Relaxed surfaces of InGaAu2Te4 (Pccm)

Miller indices refer to the conventional cell with roughly a = 7.2 Å, b = 10.2 Å, c = 7.0 Å. A slab's termination, or an adsorbate's site, needn't be the most stable one. Unless it was free, the lattice is the bulk crystal's, which may come from another functional.

A (010) slab (4 Au, 2 Ga, 2 In and 8 Te atoms), relaxed in r2SCAN with the first 4 atoms held:
16
Lattice="6.9509 0 0 0 7.1877 0 0 0 22.5081" pbc="T T F"
Te 0 2.164 10.041
Te 3.475 5.023 10.041
Te 3.475 1.552 12.126
Te 0 5.636 12.126
Te 3.475 2.166 7.173
Te 0 5.022 7.173
Au 3.475 0.013 8.625
Ga 1.738 3.594 8.603
Ga 5.213 3.594 8.603
Au 0 7.175 8.625
In 1.738 0 13.737
In 5.213 0 13.737
Au 0 3.584 13.717
Au 3.475 3.604 13.717
Te 0 1.559 15.337
Te 3.475 5.628 15.337

A (132) slab (20 Au, 10 Ga, 10 In and 40 Te atoms), relaxed in r2SCAN:
80
Lattice="14.3214 0 0 3.8413 15.4988 0 0 0 27.0513" pbc="T T F"
Te 7.557 14.16 6.935
Te 15.013 14.681 7.433
Te 3.535 3.346 8.238
In 4.02 0.576 8.738
Au 5.779 4.589 8.662
Au 7.642 12.332 8.74
Te 10.839 3.502 8.765
Te 7.944 5.984 8.868
Ga 11.371 0.946 9.146
Au 12.978 4.947 9.145
Te 15.113 6.412 9.143
Au 14.852 12.734 9.114
Te 3.974 9.066 9.291
In 6.624 8.185 9.582
Te 11.368 9.019 9.631
Ga 13.927 8.522 9.723
Te 7.853 10.557 10.612
Te 14.86 10.76 10.804
Te 11.093 13.279 10.943
Te 3.872 13.526 10.863
In 3.209 3.171 11.025
Au 3.95 7.191 11.106
In 5.099 10.99 11.065
Ga 10.295 3.182 11.333
Au 11.173 7.066 11.338
Ga 12.252 10.917 11.303
Au 6.04 14.891 11.305
Au 13.14 14.796 11.442
Te 4.475 0.649 11.51
Te 14.751 3.081 11.699
Te 11.417 0.774 11.753
Te 7.699 3.232 11.875
Te 4.154 5.188 12.767
Te 11.199 5.057 12.983
Te 7.468 7.465 13.188
Te 14.516 7.615 13.25
Au 0.476 1.225 13.526
Au 7.637 1.225 13.526
In 1.392 5.069 13.453
Ga 8.599 5.085 13.549
Au 2.397 8.974 13.526
Au 9.558 8.974 13.526
Ga 10.516 12.863 13.503
In 3.402 12.879 13.598
Te 4.599 10.333 13.802
Te 11.647 10.483 13.864
Te 7.916 12.891 14.069
Te 14.961 12.76 14.285
Te 11.416 14.716 15.176
Te 3.856 1.675 15.298
Te 4.364 14.867 15.352
Te 10.799 1.8 15.541
Au 5.975 3.152 15.61
Au 13.076 3.057 15.747
Ga 6.864 7.03 15.748
Au 7.942 10.882 15.713
Ga 8.82 14.766 15.718
Au 15.165 10.757 15.945
In 14.016 6.958 15.987
In 15.906 14.776 16.026
Te 8.022 4.669 16.109
Te 15.243 4.422 16.188
Te 4.255 7.188 16.247
Te 11.262 7.391 16.439
Ga 5.188 9.426 17.328
Te 7.747 8.929 17.42
In 12.491 9.763 17.469
Te 15.141 8.882 17.76
Ga 3.903 1.504 17.906
Au 4.263 5.214 17.937
Te 4.002 11.536 17.908
Au 6.137 13 17.906
Te 11.171 11.963 18.183
In 11.254 1.873 18.313
Au 11.473 5.615 18.312
Te 8.276 14.446 18.286
Au 13.336 13.359 18.389
Te 15.58 14.602 18.813
Te 4.102 3.267 19.618
Te 11.558 3.788 20.116

A (120) slab (12 Au, 6 Ga, 6 In and 24 Te atoms), relaxed in r2SCAN with the first 24 atoms held:
48
Lattice="6.9509 0 0 0 17.6572 0 0 0 29.0695" pbc="T T F"
Au 0 2.824 11.465
Au 3.475 2.824 11.465
Ga 1.738 11.653 11.465
Ga 5.213 11.653 11.465
Te 0 0.229 11.587
Te 0 9.655 11.804
Te 3.475 7.946 13.146
Te 3.475 11.983 13.464
In 1.738 5.75 13.552
In 5.213 5.75 13.552
Au 0 14.579 13.552
Au 3.475 14.579 13.552
Te 3.475 17.174 13.64
Te 3.475 3.554 13.958
Te 0 1.845 15.3
Te 0 11.271 15.517
Au 0 8.676 15.639
Au 3.475 8.676 15.639
Ga 1.738 17.505 15.639
Ga 5.213 17.505 15.639
Te 0 6.081 15.761
Te 0 15.507 15.978
Te 3.475 13.798 17.319
Te 3.475 0.178 17.638
Te 0 17.001 7.207
Te 3.475 2.338 8.912
Au 0 15.073 8.982
Au 3.475 13.523 9.079
In 1.706 0.17 9.33
In 5.245 0.17 9.33
Te 3.475 10.999 9.497
Te 3.475 15.835 10.131
Te 0 13.625 11.139
Te 0 5.415 11.326
Au 3.475 2.742 17.611
Au 0 2.701 17.751
In 1.647 11.834 17.763
In 5.303 11.834 17.763
Te 3.475 5.295 17.868
Te 3.475 9.654 18.045
Te 0 7.306 19.283
Ga 1.767 5.467 19.895
Ga 5.184 5.467 19.895
Te 0 12.301 20.044
Au 3.475 8.154 20.149
Au 0 9.728 20.106
Te 0 3.489 20.226
Te 3.475 6.145 21.832
